Relaxed structures from a DFT study of these cases:
- an O vacancy with added S near the interface of amorphous HfO2 on amorphous InGa3Zn2O8
- an O vacancy near the interface of amorphous HfO2 on amorphous InGa3Zn2O8

They can include metastable forms and reference structures, such as a clean host or a free molecule. Learned potentials proposed many of the starting structures, and made any amorphous part.

A periodic cell (Ga30Hf40In10O159SZn20, charge +3, net moment 1 μB), relaxed in r2SCAN:
260
Lattice="11 0 0 0 11 0 0 0 25.96" pbc="T T T"
Ga 0.883 4.837 0.209
O 0.604 1.273 0.385
Ga 1.833 9.296 0.559
O 4.53 5.702 0.706
O 0.658 7.901 0.727
O 4.304 10.959 0.673
O 10.25 5.791 0.934
O 3.492 8.428 0.921
Zn 4.764 1.873 0.986
In 9.732 2.403 1.108
O 7.65 9.926 1.338
Zn 7.258 0.827 1.718
O 1.83 5.47 1.712
O 7.209 5.847 1.663
Zn 7.101 7.935 1.811
In 9.753 9.824 1.852
O 1.001 10.292 1.919
Ga 1.392 1.25 2.124
O 6.213 2.592 2.137
Zn 5.734 4.554 2.065
Ga 4.508 9.742 2.112
O 3.147 1.987 2.165
Ga 0.493 6.751 2.27
O 9.102 7.78 2.302
O 0.588 2.993 2.385
O 9.309 0.837 2.496
Ga 8.9 5.549 2.51
In 3.457 6.738 2.472
O 8.882 3.678 2.557
Zn 2.643 3.801 2.701
O 5.239 8.039 2.86
O 5.762 0.028 3
O 1.684 7.832 3.168
O 4.258 4.876 3.365
O 3.325 10.132 3.47
Zn 7.546 2.813 3.624
O 10.576 5.759 3.556
Zn 4.054 0.979 3.682
Ga 1.481 9.637 3.723
Ga 0.184 4.039 3.882
O 1.161 0.713 4.039
O 10.304 9.627 4.019
O 8.135 6.053 4.233
In 10.079 0.784 4.513
In 9.083 7.914 4.465
Ga 6.753 10.607 4.466
O 1.915 4.241 4.57
Ga 5.472 7.846 4.705
O 7.119 8.844 4.68
O 8.015 0.939 4.944
O 3.462 6.867 4.865
O 10.246 2.936 5.021
O 6.613 3.53 5.094
Ga 3.488 5.017 5.157
O 3.694 1.914 5.26
Ga 7.206 5.175 5.504
O 1.631 9.345 5.603
O 5.869 6.395 5.721
O 5.884 0.173 5.991
In 1.917 1.16 5.98
Zn 5.079 2.846 6.132
Ga 2.762 8.026 6.081
O 4.578 8.65 6.349
O 9.731 7.883 6.446
O 10.813 0.311 6.572
Zn 10.99 9.318 6.65
Ga 7.457 1.044 6.761
Ga 10.489 3.345 6.785
O 4.098 4.476 6.845
Ga 4.745 10.333 7.12
O 7.913 5.209 7.236
O 1.123 2.631 7.254
O 10.501 5.104 7.265
O 3.05 0.001 7.424
Zn 5.633 7.19 7.415
O 6.319 2.277 7.549
O 9.127 2.275 7.561
Ga 9.116 6.598 7.594
O 2.044 7.441 7.683
O 8.316 10.726 7.825
Zn 0.953 5.876 8.081
Ga 9.931 0.601 8.24
O 7.363 7.617 8.283
In 7.726 3.579 8.553
O 5.77 10.368 8.642
Ga 4.246 4.607 8.749
O 0.383 9.84 8.681
Zn 1.869 2.454 8.928
O 4.539 6.59 8.927
Ga 7.434 9.396 8.88
Ga 2.207 10.28 8.899
Zn 5.501 1.44 9.158
O 3.82 2.814 9.197
O 10.212 6.932 9.164
Ga 2.823 7.357 9.418
O 2.329 5.41 9.465
O 6.075 4.581 9.598
O 3.479 9.123 9.574
O 2.049 0.705 10.017
O 7.184 2.054 10.022
Ga 10.726 8.696 10.019
O 9.882 1.008 10.093
In 6.328 6.63 10.178
O 8.943 9.299 10.161
O 8.956 4.166 10.303
O 1.005 2.985 10.6
Ga 9.603 5.887 10.594
O 1.346 7.839 10.621
O 6.408 8.81 10.563
Ga 4.829 9.844 10.727
O 4.95 0.666 10.857
Ga 8.236 0.936 11.018
Zn 0.525 0.512 11.148
Ga 1.727 4.59 11.071
In 3.413 1.959 11.218
O 8.171 6.82 11.21
Zn 7.152 3.602 11.296
O 3.486 4.079 11.603
O 0.072 5.327 11.578
Ga 7.963 8.82 11.715
In 10.17 3.087 11.845
O 0.137 9.691 11.892
O 5.186 6.608 11.972
O 7.769 10.688 12.269
O 4.359 9.307 12.428
O 8.159 2.179 12.467
Ga 1.168 8.147 12.506
Ga 3.924 5.497 12.616
O 10.973 1.407 12.835
O 2.815 1.005 12.941
S 7.174 5.216 12.95
O 2.297 6.455 12.911
Zn 5.648 8.113 13.247
O 1.352 3.768 13.282
O 10.622 7.383 13.252
O 7.563 8.313 13.419
Zn 10.397 10.546 13.476
O 9.707 4.15 13.638
Hf 0.258 5.494 13.724
Zn 3.363 10.264 13.683
Hf 7.465 0.874 14.111
Hf 1.587 2.008 14.136
O 6.834 4.099 14.066
O 1.986 8.689 14.178
O 4.212 5.303 14.442
Zn 8.921 7.548 14.473
O 9.016 10.807 14.806
O 5.762 1.956 14.899
Hf 3.077 7.094 14.925
O 0.634 0.081 15.029
O 4.921 7.945 15.053
O 6.206 10.539 15.211
O 3.271 2.603 15.343
O 9.796 5.963 15.28
O 8.553 2.204 15.355
Hf 5.109 3.806 15.426
Hf 8.639 4.207 15.412
O 1.472 5.781 15.389
O 3.177 10.634 15.569
O 0.658 2.468 15.961
Hf 10.095 1.077 16.145
Hf 4.741 0.681 16.272
O 7.902 7.77 16.265
Hf 1.389 9.603 16.301
Hf 6.211 8.898 16.415
O 6.893 4.711 16.467
O 2.666 7.899 16.693
O 10.879 7.989 16.675
Hf 0.135 5.968 16.906
O 9.863 4.276 17.054
Hf 2.284 2.998 17.18
O 4.379 3.911 17.267
O 10.439 10.428 17.332
O 6.11 1.371 17.665
Hf 9.188 8.618 17.741
O 4.946 9.972 17.678
O 5.432 7.431 17.753
O 3.58 1.58 17.864
O 1.637 4.746 17.924
O 7.593 9.856 17.885
O 9.585 1.738 17.996
Hf 6.769 6.013 17.999
O 2.176 10.108 18.013
Hf 3.558 8.281 18.509
O 1.204 2.013 18.634
O 8.372 6.942 18.75
Hf 5.293 2.865 18.885
Hf 10.407 3.463 18.92
O 10.759 5.897 18.922
O 1.643 7.746 19.211
Hf 6.54 0.104 19.314
Hf 10.109 0.242 19.326
O 5.99 4.854 19.322
Hf 2.745 0.529 19.439
O 3.702 6.408 19.534
O 10.115 8.995 19.489
O 8.825 4.359 19.832
O 6.985 2.203 19.881
Hf 1.703 5.779 19.875
O 4.738 1.016 20.039
O 3.448 9.568 20.14
O 0.861 10.901 20.293
O 8.366 10.921 20.271
O 4.154 3.456 20.436
O 9.999 2.006 20.484
O 0.696 4.001 20.458
Hf 9.457 6.248 20.477
Hf 0.887 8.879 20.7
O 6.216 9.737 20.918
Hf 4.631 5.343 21.144
O 2.455 1.644 21.209
O 0.295 6.851 21.301
Hf 7.768 3.315 21.374
O 8.237 7.596 21.386
Hf 0.631 2.265 21.609
O 2.6 5.654 21.705
O 6.571 4.894 21.85
O 5.303 7.175 21.939
Hf 4.459 9.093 21.914
Hf 8.148 9.578 21.858
O 10.301 9.522 22.002
Hf 4.28 2.06 22.087
O 9.02 5.241 22.233
O 2.323 8.467 22.162
O 6.293 2.204 22.527
O 4.311 -0.001 22.563
O 4.218 4.023 22.897
Hf 7.184 6.602 22.886
O 8.757 2.704 23.046
Hf 1.655 6.776 23.114
O 0.509 3.447 23.196
O 0.472 0.909 23.268
O 7.174 8.645 23.464
O 8.678 10.692 23.549
Hf 10.687 10.158 23.848
Hf 9.66 4.336 23.956
O 0.311 8.194 23.968
O 4.319 8.916 24.04
O 3.205 1.721 24.063
Hf 7.141 2.146 24.443
O 5.827 5.935 24.429
O 3.133 6.36 24.395
O 0.329 5.766 24.501
O 8.6 6.38 24.511
Hf 3.931 10.851 24.592
O 6.085 0.274 24.705
Hf 1.292 2.17 24.712
Hf 4.155 4.455 24.821
O 1.927 10.259 24.966
O 8.051 3.86 25.146
Hf 7.488 9.912 25.173
O 5.432 2.976 25.397
Hf 10.193 7.323 25.404
Hf 4.664 7.432 25.375
O 2.349 3.814 25.511
O 10.702 3.465 25.567
O 9.605 9.353 25.57
Zn 7.237 5.48 25.767
O 8.235 1.202 25.91
O 6.375 8.275 25.942

A periodic cell (Ga30Hf40In10O159SZn20, charge +4), relaxed in r2SCAN:
260
Lattice="11 0 0 0 11 0 0 0 25.96" pbc="T T T"
Ga 0.879 4.842 0.223
O 0.607 1.298 0.367
Ga 1.837 9.331 0.545
O 4.527 5.727 0.717
O 4.299 10.972 0.654
O 0.65 7.947 0.755
O 10.271 5.814 0.943
O 3.483 8.449 0.915
Zn 4.771 1.879 0.986
In 9.721 2.43 1.083
O 7.689 9.945 1.347
Zn 7.274 0.843 1.736
O 1.841 5.491 1.714
O 7.205 5.872 1.691
Zn 7.107 7.961 1.798
In 9.779 9.83 1.847
O 1.014 10.326 1.911
Ga 1.393 1.279 2.109
O 6.217 2.605 2.146
Zn 5.741 4.567 2.075
Ga 4.514 9.755 2.095
O 3.151 2.005 2.157
Ga 0.508 6.768 2.28
O 9.098 7.784 2.314
O 0.597 3.026 2.363
O 9.328 0.86 2.473
O 8.89 3.704 2.546
Ga 8.907 5.579 2.52
In 3.467 6.756 2.464
Zn 2.649 3.818 2.698
O 5.249 8.054 2.852
O 5.772 0.034 2.99
O 1.694 7.849 3.185
O 4.266 4.878 3.367
O 3.338 10.148 3.462
Zn 7.561 2.84 3.619
O 10.586 5.779 3.564
Zn 4.062 0.993 3.666
Ga 1.495 9.664 3.709
Ga 0.187 4.055 3.872
O 1.163 0.737 4.029
O 10.314 9.637 4.017
O 8.156 6.049 4.268
In 10.08 0.792 4.493
In 9.089 7.923 4.474
Ga 6.752 10.613 4.465
O 1.915 4.26 4.577
Ga 5.495 7.838 4.691
O 7.126 8.853 4.694
O 3.493 6.879 4.849
O 8.018 0.945 4.929
O 10.249 2.938 5.001
O 6.658 3.512 5.131
Ga 3.501 5.025 5.143
O 3.698 1.937 5.24
Ga 7.223 5.17 5.535
O 1.651 9.389 5.596
O 5.88 6.391 5.721
O 5.881 0.204 5.987
In 1.924 1.181 5.962
Ga 2.787 8.064 6.032
Zn 5.093 2.838 6.118
O 4.596 8.669 6.344
O 9.746 7.879 6.46
O 10.812 0.318 6.564
Zn 0.002 9.323 6.629
Ga 7.45 1.088 6.739
Ga 10.475 3.34 6.764
O 4.114 4.47 6.831
Ga 4.755 10.353 7.119
O 1.115 2.643 7.248
O 10.485 5.099 7.233
O 7.895 5.202 7.292
O 3.068 0.043 7.425
Zn 5.632 7.208 7.404
O 9.101 2.288 7.546
O 6.301 2.286 7.585
Ga 9.111 6.595 7.603
O 2.079 7.448 7.633
O 8.288 10.738 7.79
Zn 0.983 5.904 7.898
Ga 9.903 0.603 8.195
O 7.363 7.615 8.274
In 7.726 3.568 8.609
Ga 4.257 4.611 8.71
O 0.416 9.789 8.653
O 5.76 10.361 8.665
Zn 1.829 2.411 8.925
O 4.554 6.575 8.918
Ga 7.448 9.398 8.856
Ga 2.213 10.279 8.867
Zn 5.502 1.448 9.183
O 3.778 2.858 9.246
O 10.233 6.878 9.172
O 2.331 5.402 9.348
Ga 2.837 7.363 9.374
O 3.483 9.124 9.547
O 6.071 4.555 9.676
O 2.026 0.69 10.009
O 9.877 0.978 10.036
Ga 10.741 8.644 9.976
O 7.171 2.059 10.076
O 8.954 9.264 10.096
In 6.367 6.618 10.164
O 8.952 4.127 10.396
O 0.932 2.966 10.612
Ga 9.625 5.842 10.609
O 1.382 7.783 10.613
O 6.438 8.804 10.561
Ga 4.857 9.848 10.669
O 4.92 0.678 10.866
Ga 1.636 4.618 10.858
Ga 8.275 0.948 11.003
Zn 0.475 0.424 11.087
In 3.364 1.968 11.205
O 8.206 6.787 11.209
Zn 7.14 3.621 11.389
O 0.094 5.301 11.647
Ga 8.019 8.761 11.67
O 3.173 4.044 11.784
O 0.059 9.601 11.805
O 5.22 6.548 11.92
In 10.188 3.066 11.979
O 7.943 10.666 12.271
O 4.42 9.312 12.389
O 8.183 2.166 12.502
Ga 3.894 5.524 12.498
Ga 1.163 8.178 12.486
O 10.898 1.216 12.786
O 2.786 1.07 12.937
O 2.254 6.46 12.915
Zn 5.718 8.065 13.149
S 7.51 5.088 13.286
O 10.638 7.426 13.34
Zn 10.066 10.405 13.339
O 9.065 4.593 13.428
O 7.622 8.292 13.388
Zn 3.443 10.32 13.598
O 0.528 3.529 13.728
Hf 0.377 5.569 13.778
Hf 7.393 0.88 14.094
O 2.078 8.73 14.114
Hf 1.397 1.659 14.219
O 4.266 5.358 14.306
Zn 8.985 7.535 14.52
O 6.959 4.389 14.622
O 5.625 1.925 14.773
Hf 3.17 7.119 14.829
O 8.775 10.662 14.851
O 0.333 10.777 14.913
O 4.97 7.963 14.956
O 8.594 2.151 15.248
O 6.095 10.529 15.197
Hf 4.885 3.725 15.273
O 1.665 5.751 15.334
O 3.006 2.896 15.413
O 10.066 5.875 15.399
O 2.941 10.968 15.392
Hf 9.065 4.084 15.719
O 0.601 1.886 16.071
Hf 9.879 0.813 16.173
O 7.99 7.781 16.206
Hf 1.4 9.56 16.199
Hf 4.694 0.574 16.303
Hf 6.237 8.819 16.367
O 2.614 7.845 16.624
O 10.886 8.078 16.686
O 10.796 4.071 16.953
Hf 0.543 6.155 16.996
O 5.248 4.126 17.123
Hf 1.875 3.002 17.205
O 7.998 4.591 17.166
O 4.758 9.863 17.458
O 5.405 7.339 17.605
O 10.179 10.387 17.558
O 6.022 1.274 17.669
Hf 9.094 8.53 17.831
O 3.484 1.854 17.853
O 9.471 1.887 17.925
O 7.429 9.733 17.927
O 2.111 10.212 17.881
O 2.045 4.886 17.97
Hf 6.668 5.804 18.044
Hf 3.587 8.203 18.467
O 1.005 1.944 18.736
O 10.712 5.786 18.842
O 8.136 6.932 18.795
Hf 5.28 2.861 18.878
Hf 10.237 3.636 18.966
O 1.632 7.649 19.059
Hf 10.143 0.512 19.309
Hf 6.564 0.105 19.358
Hf 2.705 0.542 19.388
O 6.003 4.797 19.537
O 3.788 6.489 19.635
O 10.082 8.419 19.59
O 6.966 2.169 19.86
O 8.738 4.489 19.928
Hf 1.775 5.745 19.919
O 4.694 0.987 19.974
O 3.457 9.542 20.027
O 0.821 10.796 20.189
O 8.462 10.859 20.176
O 0.703 4.009 20.377
Hf 9.438 6.431 20.442
O 9.894 2.149 20.542
O 4.143 3.446 20.451
Hf 0.843 8.799 20.631
O 6.231 9.806 20.953
O 2.402 1.619 21.169
Hf 4.685 5.332 21.241
O 0.365 6.783 21.289
Hf 7.713 3.341 21.378
O 8.167 7.667 21.411
Hf 0.613 2.339 21.603
O 2.636 5.613 21.738
Hf 4.419 9.076 21.877
Hf 8.159 9.625 21.885
O 6.591 4.897 22.009
O 5.324 7.198 21.983
O 10.319 9.508 21.976
Hf 4.242 2.05 22.076
O 2.325 8.438 22.077
O 9.064 5.417 22.277
O 6.263 2.183 22.499
O 4.261 10.986 22.52
O 4.227 4.005 22.927
Hf 7.231 6.646 22.94
O 8.722 2.783 23.03
Hf 1.658 6.77 23.113
O 0.459 0.955 23.235
O 0.522 3.51 23.168
O 7.236 8.691 23.516
O 8.72 10.748 23.538
Hf 10.723 10.175 23.823
Hf 9.645 4.403 23.948
O 3.194 1.722 24.034
O 0.341 8.206 23.957
O 4.297 8.922 24.006
Hf 7.119 2.18 24.435
O 3.138 6.371 24.395
O 0.338 5.789 24.512
O 5.833 5.971 24.468
O 8.598 6.409 24.589
Hf 3.938 10.859 24.566
O 6.077 0.295 24.668
Hf 1.288 2.193 24.697
Hf 4.154 4.484 24.847
O 1.914 10.279 24.939
O 8.057 3.876 25.161
Hf 7.514 9.971 25.186
O 5.43 2.993 25.405
Hf 10.219 7.353 25.411
Hf 4.669 7.465 25.369
O 10.699 3.485 25.539
O 2.349 3.823 25.513
O 9.636 9.389 25.55
Zn 7.231 5.478 25.801
O 8.205 1.213 25.894
O 6.341 8.361 25.957

A periodic cell (Ga30Hf40In10O159SZn20, charge +4), relaxed in r2SCAN:
260
Lattice="11 0 0 0 11 0 0 0 25.96" pbc="T T T"
Ga 0.873 4.839 0.217
O 0.594 1.278 0.382
Ga 1.827 9.302 0.555
O 4.522 5.707 0.711
O 0.648 7.909 0.733
O 4.3 10.963 0.675
O 10.244 5.795 0.938
O 3.485 8.433 0.925
Zn 4.759 1.878 0.983
In 9.72 2.408 1.102
O 7.646 9.929 1.339
Zn 7.252 0.83 1.72
O 1.823 5.478 1.72
O 7.207 5.854 1.663
Zn 7.099 7.941 1.801
In 9.753 9.829 1.844
O 0.999 10.3 1.918
Ga 1.389 1.259 2.115
O 6.202 2.598 2.145
Zn 5.729 4.561 2.056
Ga 4.506 9.746 2.112
O 3.144 1.994 2.164
Ga 0.486 6.761 2.274
O 9.103 7.788 2.299
O 0.587 3.004 2.378
O 9.309 0.838 2.486
Ga 8.896 5.547 2.51
In 3.451 6.743 2.469
O 8.875 3.678 2.561
Zn 2.641 3.807 2.7
O 5.24 8.039 2.856
O 5.761 0.031 3.002
O 1.677 7.837 3.182
O 4.259 4.874 3.369
O 3.328 10.139 3.475
Zn 7.529 2.826 3.626
O 10.568 5.765 3.559
Zn 4.058 0.991 3.674
Ga 1.484 9.649 3.716
Ga 0.185 4.048 3.876
O 1.163 0.722 4.035
O 10.304 9.636 4.03
O 8.127 6.055 4.239
In 9.075 7.921 4.45
In 10.078 0.793 4.494
Ga 6.749 10.605 4.467
O 1.912 4.245 4.581
Ga 5.481 7.83 4.695
O 7.114 8.843 4.689
O 8.012 0.943 4.932
O 3.473 6.87 4.856
O 10.249 2.934 5.009
O 6.636 3.524 5.134
Ga 3.492 5.018 5.154
O 3.708 1.921 5.262
Ga 7.214 5.181 5.523
O 1.642 9.371 5.606
O 5.862 6.385 5.734
O 5.895 0.169 6.005
In 1.929 1.161 5.969
Zn 5.08 2.857 6.145
Ga 2.759 8.035 6.054
O 4.571 8.657 6.348
O 9.748 7.882 6.423
O 10.817 0.332 6.567
Zn 10.973 9.344 6.598
Ga 7.461 1.065 6.74
Ga 10.505 3.317 6.768
O 4.087 4.49 6.865
Ga 4.751 10.335 7.126
O 10.563 5.087 7.222
O 1.145 2.635 7.257
O 7.956 5.204 7.253
O 3.065 0.018 7.433
Zn 5.565 7.211 7.404
Ga 9.226 6.54 7.532
O 6.319 2.271 7.567
O 9.138 2.279 7.565
O 2.084 7.399 7.661
O 8.318 10.741 7.802
Zn 1.063 5.79 8.002
Ga 9.936 0.599 8.236
O 7.33 7.636 8.229
In 7.738 3.563 8.561
O 0.379 9.838 8.659
O 5.769 10.333 8.67
Ga 4.252 4.599 8.765
Ga 7.448 9.398 8.822
Zn 1.879 2.443 8.932
Ga 2.199 10.28 8.882
O 4.555 6.602 9.003
O 10.242 6.915 9.127
Zn 5.501 1.424 9.17
O 3.836 2.798 9.216
Ga 2.809 7.354 9.414
O 2.365 5.385 9.465
O 6.089 4.585 9.582
O 3.459 9.117 9.571
O 2.038 0.69 10.016
O 7.184 2.039 10.034
In 6.463 6.625 10.021
Ga 10.714 8.674 9.967
O 9.882 1.016 10.098
O 8.932 9.315 10.111
O 8.974 4.147 10.321
O 1.063 2.979 10.63
Ga 9.666 5.859 10.556
O 1.33 7.831 10.605
O 6.385 8.714 10.594
Ga 4.84 9.802 10.697
O 4.949 0.622 10.869
Ga 8.237 0.909 11.021
Zn 0.516 0.483 11.146
Ga 1.779 4.591 11.09
O 8.236 6.834 11.11
In 3.408 1.921 11.216
Zn 7.146 3.543 11.323
O 3.55 4.059 11.615
O 0.119 5.326 11.571
Ga 7.99 8.791 11.67
In 10.188 3.069 11.839
O 0.107 9.678 11.884
O 7.754 10.65 12.255
O 5.677 6.14 12.369
O 4.362 9.202 12.405
O 8.143 2.151 12.486
Ga 1.169 8.15 12.477
O 10.987 1.404 12.836
S 7.057 5.307 12.805
Ga 3.952 5.369 12.755
O 2.459 6.481 12.838
O 2.827 0.971 12.946
O 10.651 7.367 13.242
O 1.363 3.768 13.306
O 7.633 8.261 13.378
Zn 5.752 8.364 13.385
Zn 10.404 10.542 13.484
O 9.619 4.195 13.578
Hf 0.211 5.471 13.714
Zn 3.346 10.217 13.656
Hf 7.464 0.859 14.107
Hf 1.604 1.986 14.147
O 6.733 4.491 14.125
O 1.98 8.685 14.137
Zn 8.974 7.596 14.521
O 4.116 5.26 14.573
O 9.015 10.802 14.81
O 5.811 1.999 14.871
Hf 3.069 7.112 14.926
O 0.639 0.092 15.028
O 4.928 7.933 15.07
O 6.168 10.519 15.174
O 8.562 2.218 15.317
O 1.437 5.822 15.345
O 9.773 5.954 15.27
O 3.307 2.518 15.381
Hf 8.616 4.214 15.421
Hf 5.12 3.802 15.498
O 3.18 10.594 15.556
O 0.659 2.48 15.947
Hf 10.093 1.09 16.144
Hf 4.708 0.699 16.25
O 7.896 7.791 16.254
Hf 1.377 9.608 16.315
Hf 6.199 8.915 16.471
O 6.895 4.609 16.554
O 2.646 7.905 16.692
O 10.854 7.994 16.654
Hf 0.13 5.97 16.899
O 9.861 4.277 17.033
Hf 2.265 2.99 17.2
O 4.342 3.912 17.305
O 10.43 10.436 17.325
O 6.08 1.374 17.645
Hf 9.18 8.623 17.746
O 4.923 9.984 17.691
O 5.428 7.422 17.76
O 3.559 1.565 17.872
O 1.627 4.762 17.901
O 7.577 9.863 17.881
O 9.569 1.746 17.984
Hf 6.758 5.993 18.031
O 2.154 10.115 18.016
Hf 3.539 8.276 18.521
O 1.18 2.02 18.632
O 8.351 6.952 18.749
Hf 5.275 2.86 18.903
Hf 10.375 3.476 18.923
O 10.739 5.902 18.91
O 1.624 7.753 19.206
Hf 6.527 0.113 19.321
Hf 10.101 0.253 19.324
O 5.962 4.86 19.355
Hf 2.739 0.525 19.454
O 3.684 6.415 19.538
O 10.106 9.005 19.484
O 8.79 4.374 19.815
O 6.976 2.204 19.873
Hf 1.687 5.785 19.875
O 4.73 1.02 20.044
O 3.434 9.57 20.14
O 0.847 10.908 20.296
O 8.358 10.924 20.264
O 4.136 3.457 20.447
O 0.674 4.008 20.445
O 9.979 2.018 20.478
Hf 9.445 6.257 20.481
Hf 0.874 8.884 20.708
O 6.205 9.746 20.915
O 2.441 1.653 21.208
Hf 4.615 5.344 21.16
O 0.282 6.856 21.295
Hf 7.752 3.323 21.379
O 8.226 7.601 21.387
Hf 0.616 2.27 21.608
O 2.58 5.654 21.704
O 6.558 4.899 21.865
O 5.29 7.18 21.941
Hf 4.448 9.097 21.92
Hf 8.138 9.585 21.86
O 10.291 9.523 22.001
Hf 4.264 2.067 22.101
O 9.013 5.235 22.222
O 2.315 8.468 22.16
O 6.28 2.212 22.522
O 4.296 0.004 22.563
O 4.204 4.032 22.904
Hf 7.171 6.61 22.89
O 8.744 2.71 23.045
Hf 1.647 6.777 23.121
O 0.501 3.455 23.19
O 0.462 0.916 23.264
O 7.161 8.654 23.46
O 8.671 10.697 23.547
Hf 10.68 10.163 23.849
Hf 9.652 4.343 23.955
O 0.305 8.198 23.969
O 4.308 8.922 24.041
O 3.197 1.729 24.065
Hf 7.131 2.152 24.443
O 5.819 5.943 24.435
O 3.126 6.366 24.398
O 0.321 5.77 24.504
O 8.596 6.382 24.504
Hf 3.922 10.857 24.594
O 6.075 0.281 24.701
Hf 1.282 2.177 24.709
Hf 4.144 4.462 24.83
O 1.918 10.265 24.964
O 8.047 3.863 25.15
Hf 7.48 9.922 25.173
O 5.425 2.983 25.4
Hf 10.187 7.327 25.405
Hf 4.657 7.44 25.376
O 2.34 3.819 25.517
O 10.694 3.47 25.563
O 9.598 9.358 25.567
Zn 7.234 5.484 25.766
O 8.222 1.204 25.909
O 6.367 8.284 25.938
